Relaxed point defects in Tl8YNaTe6 (I4/m)

Each is one defect in a periodic cell, named by the atoms that it adds and removes. Nearby atoms may have rearranged, and its site needn't be the most stable one. Unless it was free, the lattice is the bulk crystal's, which may come from another functional.

Na in place of one Te atom (Na5Te23Tl32Y4, charge +2, atomic moments summing to 0.3 μB), relaxed in r2SCAN+rVV10:
64
Lattice="-8.8375 -8.8375 0 8.8375 -8.8375 0 0 0 12.9923" pbc="T T T"
Te 1.399 -14.847 0.025
Te -1.39 -11.709 0.018
Te 1.404 -5.975 0.02
Na 4.457 -4.494 0.041
Te -5.96 -10.213 0.072
Te 6.217 -7.565 0.132
Te -1.274 -2.665 0.17
Tl 3.191 -7.573 2.037
Tl -1.354 -14.288 2.119
Tl 5.264 -10.409 2.119
Tl -3.194 -10.237 2.134
Tl -5.555 -7.496 2.087
Tl -1.337 -5.642 2.075
Tl 1.354 -11.97 2.161
Tl 1.446 -3.293 2.16
Na 8.052 -8.988 2.844
Te 0.014 -8.826 3.083
Te -4.387 -13.26 3.413
Te -4.422 -4.455 3.4
Tl 1.26 -14.594 4.409
Tl -1.185 -11.833 4.432
Tl -5.75 -10.063 4.423
Tl -3.003 -7.679 4.416
Tl 1.228 -5.761 4.436
Tl -1.308 -3.207 4.402
Tl 3.027 -9.967 4.534
Tl 5.581 -7.467 4.459
Te -1.579 -14.607 6.509
Y -4.431 -13.217 6.549
Te 1.567 -11.921 6.491
Te -3.047 -10.387 6.495
Te 5.796 -10.411 6.458
Na 0.017 -8.836 6.547
Te -5.791 -7.28 6.507
Te -1.565 -5.795 6.498
Y -4.425 -4.438 6.533
Te 1.576 -3.036 6.486
Na -0.007 -0.018 6.518
Te 3.028 -7.265 6.562
Tl 1.156 -14.662 8.559
Tl -1.209 -11.904 8.604
Tl 3.049 -10.074 8.623
Tl -5.811 -9.97 8.585
Tl -2.992 -7.685 8.622
Tl 5.76 -7.655 8.571
Tl 1.131 -5.732 8.592
Tl -1.231 -3.063 8.583
Te 8.827 -8.828 9.594
Te -4.4 -4.424 9.641
Te 4.417 -4.451 9.655
Te 0.034 -8.759 9.89
Tl 3.177 -7.458 10.837
Tl -5.516 -7.344 10.838
Tl -1.423 -14.421 10.908
Tl 1.406 -12.2 10.88
Tl -3.269 -10.227 10.92
Tl 1.456 -3.308 10.94
Tl 5.634 -10.15 10.987
Tl -1.329 -5.53 10.965
Y -8.672 -8.815 12.465
Te 2.838 -10.254 12.949
Y -0.037 -8.835 12.968
Te -2.87 -7.437 12.965
Na -4.432 -4.465 12.975

Na in place of one Y atom (Na5Te24Tl32Y3, charge -2), relaxed in r2SCAN+rVV10:
64
Lattice="-8.8375 -8.8375 0 8.8375 -8.8375 0 0 0 12.9923" pbc="T T T"
Te -1.368 -11.687 -0.001
Te -5.841 -10.311 0.006
Na -4.424 -4.438 0.006
Te -1.474 -2.997 0.002
Tl -1.349 -14.48 2.023
Tl 5.696 -10.164 2.029
Tl -5.749 -7.571 2.04
Tl 1.271 -3.088 2.04
Tl 1.385 -12.05 2.085
Tl -3.265 -10.279 2.088
Tl 3.226 -7.47 2.084
Tl -1.44 -5.548 2.095
Te 0.006 -8.858 3.12
Te 0.006 -0.015 3.262
Te -4.406 -13.247 3.405
Te 4.422 -13.228 3.403
Tl -3.017 -7.705 4.347
Tl 1.186 -14.59 4.411
Tl -1.183 -11.861 4.353
Tl -5.784 -10.023 4.403
Tl 3.098 -10.046 4.361
Tl 5.856 -7.697 4.392
Tl 1.208 -5.723 4.361
Tl -1.187 -2.981 4.389
Na 0 -17.671 6.485
Te -1.581 -14.621 6.505
Te 1.584 -11.842 6.49
Te -3.001 -10.416 6.495
Te 5.793 -10.411 6.502
Na 0 -8.836 6.489
Te -5.789 -7.262 6.486
Te 3 -7.258 6.492
Te -1.585 -5.833 6.495
Y -4.417 -4.417 6.496
Y 4.418 -4.419 6.495
Te 1.582 -3.051 6.477
Tl 1.177 -14.695 8.591
Tl -1.205 -11.948 8.623
Tl -5.863 -9.972 8.595
Tl 3.012 -9.951 8.63
Tl 5.801 -7.656 8.596
Tl -3.09 -7.634 8.622
Tl 1.18 -5.816 8.632
Tl -1.167 -3.072 8.57
Te -4.42 -4.448 9.587
Te 4.407 -4.422 9.584
Te -0.011 -17.654 9.714
Te -0.008 -8.818 9.856
Tl 1.45 -12.131 10.885
Tl -3.229 -10.205 10.899
Tl 5.716 -10.138 10.938
Tl -5.691 -7.497 10.945
Tl 3.268 -7.388 10.893
Tl -1.393 -5.621 10.894
Tl -1.276 -14.569 10.952
Tl 1.342 -3.199 10.962
Te 1.465 -14.687 12.978
Te 2.845 -10.2 12.985
Y 0.001 -8.835 12.985
Na 8.816 -8.839 12.979
Te -2.844 -7.478 12.989
Te 5.834 -7.359 12.972
Te 1.368 -5.985 12.982
Na 4.408 -4.418 12.991

Y in place of one Te atom (Na4Te23Tl32Y5, charge +1, atomic moments summing to 1 μB), loosely relaxed in r2SCAN+rVV10:
64
Lattice="-8.8375 -8.8375 0 8.8375 -8.8375 0 0 0 12.9923" pbc="T T T"
Te 1.287 -14.927 0.017
Te -6.017 -10.268 0.012
Te -1.402 -11.748 0.104
Te -3.068 -7.341 0.124
Na 4.393 -4.604 0.07
Na 4.262 -13.389 0.214
Y -0.425 -8.786 0.232
Tl 1.611 -11.447 1.639
Tl -1.418 -14.568 2.092
Tl 5.68 -10.258 2.099
Tl 1.349 -3.261 2.065
Tl -3.368 -10.421 2.19
Tl 2.924 -7.851 2.235
Tl -5.856 -7.647 2.168
Tl -1.423 -5.532 2.21
Te -0.093 -0.096 3.034
Te -0.074 -8.936 3.224
Te 4.443 -13.229 3.429
Te 4.429 -4.486 3.412
Tl 1.369 -14.329 4.28
Tl -3.107 -7.749 4.314
Tl 1.359 -5.779 4.317
Tl -1.071 -12.032 4.366
Tl 3.174 -10.199 4.506
Tl -5.752 -10.112 4.476
Tl 5.718 -7.654 4.464
Tl -1.069 -3.062 4.476
Na 0.065 -17.578 6.352
Te -2.924 -10.44 6.389
Te -1.589 -5.897 6.389
Y -4.342 -13.276 6.503
Te 5.879 -10.443 6.528
Na 0.056 -8.859 6.482
Te -5.792 -7.219 6.465
Y -4.347 -4.44 6.511
Te -1.607 -14.733 6.614
Te 1.626 -11.893 6.603
Te 2.993 -7.227 6.64
Te 1.595 -3.048 6.56
Tl 0.733 -5.564 8.39
Tl 3.23 -9.976 8.541
Tl -5.706 -9.929 8.505
Tl -3.07 -7.695 8.499
Tl 1.213 -14.605 8.642
Tl -1.084 -11.855 8.645
Tl 6.183 -8.051 9.009
Tl -1.378 -2.873 8.959
Te -4.268 -12.927 9.614
Te -4.426 -4.602 9.611
Tl 3.346 -6.734 9.793
Te -8.619 -8.919 9.851
Te 0.296 -8.947 10.205
Tl -5.62 -7.479 10.929
Tl -1.405 -5.757 10.941
Tl 1.453 -3.342 10.875
Tl -1.284 -14.298 10.95
Tl -3.196 -10.066 11.014
Tl 5.161 -10.77 11.148
Tl 1.59 -12.037 11.156
Y 2.923 -8.716 12.041
Te 5.835 -7.606 12.79
Y 8.735 -8.923 12.928
Te -1.422 -2.982 12.927
Te 1.417 -6.155 12.968

Y in place of one Te atom (Na4Te23Tl32Y5, charge +3), loosely relaxed in r2SCAN+rVV10:
64
Lattice="-8.8375 -8.8375 0 8.8375 -8.8375 0 0 0 12.9923" pbc="T T T"
Te 1.251 -14.935 0.042
Te -6.023 -10.281 0.025
Te 1.429 -6.242 0.037
Te -1.404 -11.736 0.052
Te -3.096 -7.331 0.101
Na 4.191 -13.396 0.223
Y -0.514 -8.76 0.258
Tl 1.493 -11.714 1.738
Tl 1.356 -3.346 2.047
Tl -1.444 -14.484 2.109
Tl -3.361 -10.473 2.206
Tl 5.754 -10.323 2.211
Tl -5.797 -7.629 2.158
Tl -1.537 -5.469 2.232
Tl 3.274 -7.45 2.381
Te -0.033 -0.121 3.071
Te 0.058 -8.925 3.19
Te 4.378 -13.241 3.41
Te 4.374 -4.497 3.366
Tl 1.296 -14.456 4.329
Tl -3.065 -7.818 4.314
Tl -0.989 -11.963 4.384
Tl 3.121 -10.171 4.437
Tl -5.812 -10.104 4.451
Tl 5.922 -7.722 4.492
Tl 1.153 -5.754 4.455
Tl -1.014 -3.018 4.514
Te -2.905 -10.45 6.389
Na 0.044 -8.901 6.444
Na -8.7 -8.757 6.408
Te -1.607 -5.905 6.397
Y -4.325 -13.265 6.479
Te 5.864 -10.423 6.504
Te -5.772 -7.243 6.486
Y -4.392 -4.446 6.486
Te -1.572 -14.728 6.614
Te 1.606 -11.907 6.604
Te 3.039 -7.238 6.558
Te 1.604 -3.05 6.588
Tl 0.748 -5.661 8.416
Tl 3.225 -10.01 8.483
Tl -5.73 -9.919 8.525
Tl -3.103 -7.691 8.506
Tl 1.204 -14.595 8.619
Tl -1.077 -11.792 8.711
Tl 6.227 -8.048 8.846
Tl -1.325 -2.939 8.809
Te -4.262 -12.9 9.577
Tl 3.474 -6.702 9.597
Te -4.383 -4.544 9.62
Te -8.675 -8.939 9.884
Te 0.352 -8.958 10.279
Tl -5.698 -7.437 10.906
Tl -1.441 -5.719 10.928
Tl 1.422 -3.32 10.855
Tl -1.313 -14.391 10.95
Tl -3.276 -10.023 11.027
Tl 1.547 -12.031 11.175
Tl 5.099 -10.769 11.235
Y 2.956 -8.569 11.906
Te 5.761 -7.631 12.883
Na 4.386 -4.545 12.943
Te -1.45 -2.98 12.897
Y -0.08 -0.109 12.963

Y in place of one Te atom (Na4Te23Tl32Y5, charge +5), loosely relaxed in r2SCAN+rVV10:
64
Lattice="-8.8375 -8.8375 0 8.8375 -8.8375 0 0 0 12.9923" pbc="T T T"
Te -6.026 -10.251 0.028
Y -0.284 -8.9 0.024
Te 5.812 -7.493 0.076
Y 3.05 -8.15 1.207
Tl 1.261 -12.099 1.89
Tl -1.504 -5.603 1.91
Tl 5.612 -10.474 1.977
Tl -3.223 -10.062 1.952
Tl -5.616 -7.461 1.995
Tl -1.503 -14.3 2.073
Tl 1.33 -3.374 2.069
Te 0.231 -8.813 2.904
Te 0.062 -0.207 3.044
Te 4.386 -13.257 3.295
Te -4.318 -12.912 3.374
Tl 3.48 -6.789 3.806
Tl 6.28 -7.966 4.198
Tl 1.212 -14.57 4.276
Tl -1.172 -11.784 4.328
Tl 3.118 -10.259 4.292
Tl -5.727 -9.97 4.331
Tl -3.014 -7.642 4.385
Tl -1.288 -3.09 4.368
Tl 0.675 -5.708 4.51
Na 0.056 -8.903 6.228
Te -1.613 -14.587 6.316
Y 4.353 -13.284 6.439
Te 1.547 -11.879 6.404
Te 5.735 -10.368 6.391
Na -8.727 -8.928 6.392
Te -5.798 -7.278 6.401
Te 1.526 -3.054 6.403
Y -4.432 -13.18 6.473
Te -2.991 -10.356 6.46
Te 2.987 -7.201 6.627
Te -1.646 -5.83 6.602
Tl 0.977 -14.851 8.367
Tl 5.874 -7.69 8.37
Tl -1.355 -12.027 8.511
Tl 3.11 -10.17 8.546
Tl -5.897 -10.018 8.484
Tl -3.277 -7.706 8.53
Tl 1.148 -5.512 8.54
Tl -1.229 -2.927 8.516
Te 4.337 -13.226 9.525
Te -4.44 -13.209 9.561
Te -0.043 -0.043 9.844
Tl 3.343 -7.267 10.502
Tl 1.281 -12.56 10.607
Tl -1.592 -5.474 10.623
Tl -1.502 -14.574 10.841
Tl -5.786 -7.435 10.775
Tl -3.493 -10.259 10.851
Tl 5.598 -10.108 10.855
Tl 1.346 -3.188 10.906
Te 2.532 -10.405 12.476
Te -2.946 -7.425 12.752
Te 1.337 -6.194 12.803
Te 1.264 -14.9 12.947
Na 4.286 -13.3 12.869
Te -1.483 -11.727 12.856
Te -1.434 -2.928 12.863
Na 4.343 -4.39 12.988
Y -0.023 -0.076 12.954

Y in place of one Te atom (Na4Te23Tl32Y5, charge -1), loosely relaxed in r2SCAN+rVV10:
64
Lattice="-8.8375 -8.8375 0 8.8375 -8.8375 0 0 0 12.9923" pbc="T T T"
Te 1.248 -14.966 0.022
Te -6.048 -10.27 0.013
Te -1.348 -2.996 0.002
Te -1.544 -11.794 0.064
Na 4.361 -4.518 0.129
Y -0.294 -8.955 0.229
Te -2.971 -7.421 0.18
Na -4.682 -4.688 0.387
Tl 2.3 -10.863 1.004
Tl 5.418 -10.333 1.905
Tl -1.385 -14.571 2.121
Tl -3.304 -10.341 2.208
Tl -5.953 -7.763 2.182
Tl 2.877 -7.784 2.239
Tl -1.198 -5.72 2.213
Tl 1.336 -3.126 2.159
Te 8.76 -8.91 3.05
Te -0.093 -8.925 3.222
Te -4.36 -13.272 3.463
Te -4.28 -4.491 3.548
Tl 1.461 -14.267 4.24
Tl 3.106 -10.391 4.261
Tl -3.172 -7.685 4.302
Tl -1.077 -12.056 4.405
Tl 5.659 -7.762 4.446
Tl 1.429 -5.675 4.368
Tl -1.251 -3.053 4.369
Tl -5.689 -10.156 4.546
Na 0.031 -17.608 6.351
Te -2.934 -10.426 6.419
Na 0.071 -8.862 6.418
Te -1.608 -5.897 6.376
Y -4.326 -13.316 6.544
Te -5.823 -7.213 6.474
Te -1.602 -14.764 6.593
Te 1.657 -11.847 6.614
Te 5.887 -10.435 6.596
Te 2.994 -7.261 6.619
Y -4.345 -4.429 6.601
Te 1.603 -3.089 6.578
Tl 0.643 -5.6 8.399
Tl -5.726 -9.933 8.521
Tl -3.038 -7.699 8.519
Tl -1.048 -11.911 8.595
Tl 3.26 -9.995 8.58
Tl 1.186 -14.615 8.654
Tl 6.143 -8.075 9.096
Tl -1.432 -2.841 9.057
Te -4.213 -12.87 9.621
Tl 3.258 -6.576 9.713
Te -4.458 -4.6 9.694
Te -8.632 -8.905 9.864
Te 0.223 -8.905 10.134
Tl -1.342 -14.34 10.909
Tl 1.429 -3.37 10.884
Tl -3.182 -10.036 11.017
Tl -5.607 -7.507 10.982
Tl -1.427 -5.738 11.02
Tl 1.422 -12.051 11.151
Tl 5.175 -10.782 11.295
Y 2.932 -8.695 11.86
Te 5.793 -7.581 12.847
Y 8.691 -8.923 12.936
Te 1.472 -6.132 12.936

Y in place of one Te atom (Na4Te23Tl32Y5, charge +2, atomic moments summing to 0.5 μB), loosely relaxed in r2SCAN+rVV10:
64
Lattice="-8.8375 -8.8375 0 8.8375 -8.8375 0 0 0 12.9923" pbc="T T T"
Te 1.263 -14.926 0.039
Te -6.024 -10.276 0.03
Te -1.372 -11.725 0.083
Te -3.064 -7.344 0.113
Na 4.243 -13.391 0.194
Y -0.407 -8.756 0.267
Tl 1.578 -11.53 1.655
Tl 1.361 -3.357 2.045
Tl -1.452 -14.505 2.088
Tl -3.364 -10.47 2.187
Tl 5.755 -10.301 2.179
Tl -5.795 -7.611 2.161
Tl -1.507 -5.483 2.216
Tl 3.203 -7.475 2.314
Te -0.049 -0.105 3.067
Te 0.04 -8.885 3.239
Te 4.397 -13.228 3.41
Te 4.366 -4.526 3.366
Tl 1.315 -14.405 4.296
Tl -3.047 -7.816 4.308
Tl -0.998 -11.97 4.359
Tl -5.8 -10.097 4.441
Tl 3.13 -10.142 4.455
Tl 5.879 -7.729 4.498
Tl 1.152 -5.758 4.461
Tl -1.034 -3.016 4.506
Te -2.913 -10.466 6.376
Na -8.729 -8.767 6.437
Te -1.614 -5.898 6.404
Y -4.337 -13.28 6.485
Te 5.87 -10.434 6.536
Na 0.04 -8.894 6.497
Te -5.784 -7.237 6.458
Y -4.38 -4.436 6.482
Te -1.596 -14.726 6.6
Te 1.612 -11.893 6.597
Te 3.004 -7.237 6.591
Te 1.605 -3.043 6.578
Tl 0.733 -5.606 8.41
Tl 3.223 -9.983 8.504
Tl -5.714 -9.941 8.531
Tl -3.111 -7.697 8.5
Tl 1.191 -14.618 8.604
Tl -1.092 -11.825 8.692
Tl -1.355 -2.885 8.932
Tl 6.181 -8.041 8.961
Te -4.262 -12.929 9.59
Te -4.412 -4.603 9.594
Tl 3.382 -6.73 9.732
Te -8.647 -8.927 9.882
Te 0.269 -8.951 10.198
Tl -5.672 -7.46 10.929
Tl -1.428 -5.751 10.932
Tl 1.452 -3.354 10.886
Tl -1.296 -14.353 10.969
Tl -3.236 -10.04 11.036
Tl 1.604 -12.094 11.116
Tl 5.124 -10.785 11.164
Y 2.875 -8.717 11.906
Te 5.762 -7.649 12.856
Te -1.438 -2.981 12.901
Te 1.454 -6.179 12.959
Na 4.399 -4.556 12.956
Y -0.101 -0.101 12.963

Y in place of one Te atom (Na4Te23Tl32Y5, charge +4, atomic moments summing to 0.4 μB), loosely relaxed in r2SCAN+rVV10:
64
Lattice="-8.8375 -8.8375 0 8.8375 -8.8375 0 0 0 12.9923" pbc="T T T"
Te -6.018 -10.243 0.017
Na 4.336 -4.398 0.002
Te 5.776 -7.495 0.055
Y 3.014 -8.186 1.292
Tl 1.274 -12.091 1.901
Tl 5.584 -10.43 1.947
Tl -1.47 -5.639 1.89
Tl -3.19 -10.04 1.966
Tl -5.628 -7.475 1.99
Tl -1.499 -14.333 2.053
Tl 1.351 -3.375 2.054
Te 0.221 -8.811 2.852
Te 0.061 -0.236 3.014
Te 4.394 -13.259 3.298
Te -4.299 -12.902 3.386
Tl 3.491 -6.767 3.814
Tl 1.201 -14.575 4.274
Tl -1.19 -11.802 4.322
Tl 3.128 -10.244 4.277
Tl -5.73 -9.968 4.329
Tl 6.302 -7.935 4.252
Tl -1.31 -3.09 4.331
Tl -3.029 -7.619 4.394
Tl 0.69 -5.691 4.488
Na 0.067 -8.876 6.213
Te -1.602 -14.562 6.366
Y 4.354 -13.285 6.439
Te 1.548 -11.873 6.379
Te 5.724 -10.379 6.4
Te -5.821 -7.278 6.392
Te 1.519 -3.056 6.395
Na 0.084 -0.091 6.389
Y -4.425 -13.171 6.482
Te -2.988 -10.338 6.456
Te 2.992 -7.193 6.649
Te -1.655 -5.825 6.62
Tl 0.997 -14.832 8.403
Tl 5.853 -7.689 8.386
Tl -1.337 -11.982 8.52
Tl -5.879 -10.019 8.468
Tl -3.269 -7.704 8.543
Tl 1.138 -5.532 8.548
Tl -1.229 -2.938 8.509
Tl 3.074 -10.179 8.559
Te 4.324 -13.24 9.525
Te -4.446 -13.211 9.57
Te -0.032 -0.035 9.833
Tl 3.31 -7.308 10.524
Tl 1.245 -12.517 10.629
Tl -1.579 -5.492 10.631
Tl -1.529 -14.563 10.838
Tl -3.459 -10.278 10.839
Tl 5.617 -10.123 10.83
Tl -5.772 -7.457 10.795
Tl 1.351 -3.185 10.894
Te 2.561 -10.403 12.47
Te -2.936 -7.437 12.752
Te 1.354 -6.197 12.817
Te 1.261 -14.899 12.949
Na 4.295 -13.305 12.867
Te -1.496 -11.751 12.89
Y -0.256 -8.921 12.933
Te -1.435 -2.926 12.869
Y -0.034 -0.078 12.944

Y in place of one Na atom (Na3Te24Tl32Y5, charge +2), loosely relaxed in r2SCAN+rVV10:
64
Lattice="-8.8375 -8.8375 0 8.8375 -8.8375 0 0 0 12.9923" pbc="T T T"
Te -6.023 -10.195 0.008
Te 2.865 -10.2 0.005
Te 1.367 -5.964 0.007
Na -4.431 -4.433 0.005
Na 4.407 -4.414 -0.001
Te -1.378 -2.824 0.006
Tl -1.424 -14.397 2.097
Tl 1.34 -12.025 2.056
Tl -3.195 -10.249 2.07
Tl 5.579 -10.247 2.095
Tl -5.616 -7.51 2.085
Tl 3.198 -7.492 2.065
Tl -1.421 -5.586 2.07
Tl 1.355 -3.226 2.096
Te 0.001 -8.854 3.12
Te -0.002 -0.009 3.246
Te -4.417 -13.238 3.416
Te 4.416 -13.229 3.416
Tl 1.255 -14.497 4.319
Tl -5.678 -10.088 4.333
Tl 5.721 -7.668 4.341
Tl -1.221 -3.102 4.324
Tl -1.161 -11.847 4.385
Tl 3.03 -10.024 4.381
Tl -2.986 -7.709 4.368
Tl 1.181 -5.774 4.391
Te -1.505 -14.779 6.495
Y 4.423 -13.246 6.496
Te 1.601 -11.876 6.498
Te -3.037 -10.43 6.485
Te 5.952 -10.326 6.501
Y -8.833 -8.838 6.494
Na 0.003 -8.833 6.49
Te -5.956 -7.346 6.488
Te 3.03 -7.245 6.501
Te -1.603 -5.793 6.489
Y 4.425 -4.426 6.497
Te 1.495 -2.896 6.492
Tl -1.183 -11.897 8.596
Tl -5.725 -10.009 8.646
Tl 2.978 -9.947 8.612
Tl -3.029 -7.653 8.602
Tl 1.154 -5.833 8.603
Tl 1.22 -14.566 8.663
Tl 5.693 -7.596 8.671
Tl -1.246 -3.168 8.672
Te -4.419 -4.45 9.575
Te 4.415 -4.435 9.576
Te -0.002 -17.662 9.734
Te -0.005 -8.822 9.864
Tl -1.357 -14.431 10.896
Tl 1.422 -12.082 10.916
Tl -3.202 -10.18 10.922
Tl 5.59 -10.184 10.906
Tl -5.581 -7.423 10.887
Tl 3.195 -7.42 10.918
Tl -1.352 -5.647 10.933
Tl 1.42 -3.283 10.891
Te 1.368 -14.854 12.979
Te -1.371 -11.706 12.982
Y -0.002 -8.834 12.989
Y 8.83 -8.837 12.986
Te -2.87 -7.476 12.987
Te 6.014 -7.47 12.97

Y in place of one Tl atom (Na4Te24Tl31Y5, charge +2), loosely relaxed in r2SCAN+rVV10:
64
Lattice="-8.8375 -8.8375 0 8.8375 -8.8375 0 0 0 12.9923" pbc="T T T"
Y 0.008 -17.663 0.032
Te -1.28 -11.741 0.05
Te 2.834 -10.328 0.022
Te -5.964 -10.183 0.019
Te -2.82 -7.474 0.048
Te 1.367 -6.002 0.029
Te -1.386 -2.835 0.016
Te 1.382 -14.692 0.131
Y 1.268 -12.059 1.958
Tl -1.563 -14.478 2.139
Tl -3.212 -10.304 2.112
Tl 5.615 -10.222 2.12
Tl -5.561 -7.468 2.132
Tl 3.238 -7.49 2.106
Tl -1.463 -5.462 2.097
Tl 1.399 -3.226 2.064
Te 0.168 -9.199 3.038
Te 0.007 -17.665 3.135
Te 4.019 -13.071 3.249
Te 4.39 -4.423 3.395
Tl 1.052 -14.645 4.384
Tl -5.787 -10.05 4.359
Tl -2.923 -7.784 4.357
Tl 1.201 -5.737 4.419
Tl -1.065 -2.92 4.397
Tl -1.212 -12.001 4.466
Tl 3.141 -9.938 4.511
Tl 5.836 -7.725 4.466
Te -2.976 -10.397 6.43
Te -5.813 -7.244 6.353
Te -1.648 -5.781 6.441
Te -1.568 -14.653 6.545
Y -4.417 -13.245 6.517
Y 4.359 -13.232 6.47
Te 1.541 -11.841 6.521
Te 5.84 -10.433 6.492
Na 0.024 -8.845 6.519
Te 3.008 -7.219 6.532
Te 1.583 -3.016 6.495
Na -8.816 -8.839 6.558
Tl 1.206 -14.677 8.543
Tl -1.195 -11.895 8.602
Tl 3.014 -9.972 8.591
Tl -5.792 -9.92 8.563
Tl 5.759 -7.653 8.596
Tl -3.042 -7.603 8.583
Tl 1.205 -5.76 8.626
Tl -1.24 -3.167 8.579
Te -4.414 -4.452 9.556
Te 4.393 -4.413 9.62
Te -8.786 -8.791 9.943
Te 0.011 -8.812 9.875
Tl 1.447 -12.16 10.784
Tl -1.361 -14.466 10.875
Tl -3.182 -10.158 10.913
Tl 5.661 -10.174 10.863
Tl 3.254 -7.413 10.884
Tl -1.3 -5.654 10.931
Tl 1.383 -3.171 10.883
Tl -5.596 -7.408 10.956
Y -0.004 -8.815 12.941
Na -4.334 -4.437 12.875
Te 5.969 -7.487 12.968
Na 4.383 -4.423 12.969

Tl in place of one Te atom (Na4Te23Tl33Y4, charge +1), loosely relaxed in r2SCAN+rVV10:
64
Lattice="-8.8375 -8.8375 0 8.8375 -8.8375 0 0 0 12.9923" pbc="T T T"
Na -4.347 -13.314 0
Te -1.363 -11.692 0.001
Te -2.862 -7.427 0.009
Te 1.436 -5.946 0.037
Na 4.361 -13.304 0.052
Te -1.287 -2.741 0.143
Te 6.32 -7.633 0.321
Tl 1.352 -11.985 2.132
Tl 5.36 -10.373 2.137
Tl -3.177 -10.204 2.083
Tl -5.892 -7.736 2.052
Tl -1.337 -5.573 2.089
Tl 1.471 -3.134 2.145
Tl -1.413 -14.206 2.225
Tl 3.189 -7.516 2.158
Tl 8.56 -8.766 2.789
Te -0.015 -8.811 3.107
Te -4.399 -13.24 3.367
Te -4.436 -4.478 3.415
Tl -3.107 -7.623 4.317
Tl 1.311 -14.535 4.442
Tl 5.814 -7.808 4.39
Tl 1.171 -5.705 4.408
Tl -1.32 -3.026 4.373
Tl -1.193 -11.783 4.461
Tl -5.611 -10.138 4.489
Tl 3.007 -9.982 4.505
Te -1.604 -5.788 6.433
Te -1.62 -14.642 6.472
Y 4.393 -13.267 6.531
Te 1.54 -11.935 6.525
Te -3.092 -10.442 6.541
Te 5.757 -10.426 6.505
Na -0.046 -8.848 6.498
Na 8.757 -8.825 6.481
Te -5.818 -7.29 6.539
Te 2.927 -7.29 6.523
Y 4.383 -4.485 6.502
Te 1.556 -3.033 6.47
Tl 1.024 -5.831 8.537
Tl 1.112 -14.664 8.57
Tl -1.322 -12.073 8.646
Tl -5.849 -9.986 8.625
Tl 3.032 -10.04 8.628
Tl -2.959 -7.637 8.583
Tl 5.696 -7.631 8.565
Tl -1.204 -3.052 8.591
Te 4.401 -4.497 9.623
Te -4.383 -4.406 9.642
Te 8.77 -8.801 9.653
Te 0.039 -8.806 9.908
Tl 1.403 -12.125 10.843
Tl 3.115 -7.46 10.841
Tl -5.458 -7.296 10.775
Tl 1.493 -3.416 10.847
Tl -3.178 -10.154 10.869
Tl -1.353 -14.573 11.027
Tl 5.666 -10.094 11.03
Tl -1.355 -5.475 11.016
Y -8.532 -8.905 12.613
Te 1.446 -14.817 12.903
Te -5.821 -10.329 12.913
Te 2.837 -10.231 12.98
Y -0.025 -8.801 12.988

Tl in place of one Te atom (Na4Te23Tl33Y4, charge +3), relaxed in r2SCAN+rVV10:
64
Lattice="-8.8375 -8.8375 0 8.8375 -8.8375 0 0 0 12.9923" pbc="T T T"
Te -1.429 -11.723 0.041
Te 2.84 -10.246 0
Na 4.41 -4.46 0.031
Te -1.369 -2.73 0.069
Te 1.301 -14.947 0.151
Te -6.161 -10.1 0.182
Tl -1.467 -14.389 2.114
Tl 1.269 -11.954 2.119
Tl -3.231 -10.197 2.083
Tl 5.503 -10.209 2.106
Tl 3.107 -7.536 2.059
Tl -5.143 -7.178 2.123
Tl -1.35 -5.679 2.077
Tl 1.384 -3.444 2.113
Tl -7.831 -8.659 2.686
Te -0.042 -8.852 3.081
Te 4.439 -13.195 3.398
Te 4.391 -4.398 3.415
Tl 1.324 -14.421 4.411
Tl -1.269 -11.894 4.394
Tl 3.031 -10.023 4.441
Tl 5.591 -7.551 4.43
Tl -1.291 -3.198 4.408
Tl -5.571 -10.229 4.506
Tl -2.943 -7.734 4.52
Tl 1.168 -5.793 4.49
Te 5.773 -10.417 6.447
Te -1.594 -14.652 6.464
Te 1.561 -11.92 6.457
Te -3.069 -10.432 6.515
Na -0.001 -8.87 6.542
Na 8.796 -8.832 6.496
Te -5.828 -7.285 6.457
Te 2.992 -7.295 6.543
Te 1.564 -3.046 6.503
Te -1.565 -5.797 6.553
Y 4.386 -4.451 6.571
Y -4.422 -4.449 6.557
Tl 1.16 -14.648 8.542
Tl -1.179 -11.939 8.575
Tl -5.843 -9.95 8.574
Tl 2.957 -10.032 8.618
Tl -3.066 -7.679 8.649
Tl 5.781 -7.684 8.569
Tl -1.203 -3.026 8.558
Tl 1.154 -5.822 8.679
Te -0.019 -17.649 9.58
Te 4.388 -13.28 9.653
Te 4.418 -4.444 9.665
Te -0.065 -8.824 9.894
Tl -1.44 -14.357 10.897
Tl -3.294 -10.216 10.941
Tl 5.516 -10.245 10.885
Tl -5.636 -7.385 10.905
Tl 3.261 -7.427 10.861
Tl -1.38 -5.482 10.894
Tl 1.43 -3.246 10.938
Tl 1.384 -12.22 10.957
Y 8.725 -8.809 12.453
Te -2.891 -7.419 12.914
Na 4.47 -13.162 12.96
Y -0.005 -8.859 12.963
Te 6 -7.476 12.987
Te 1.367 -5.972 12.955
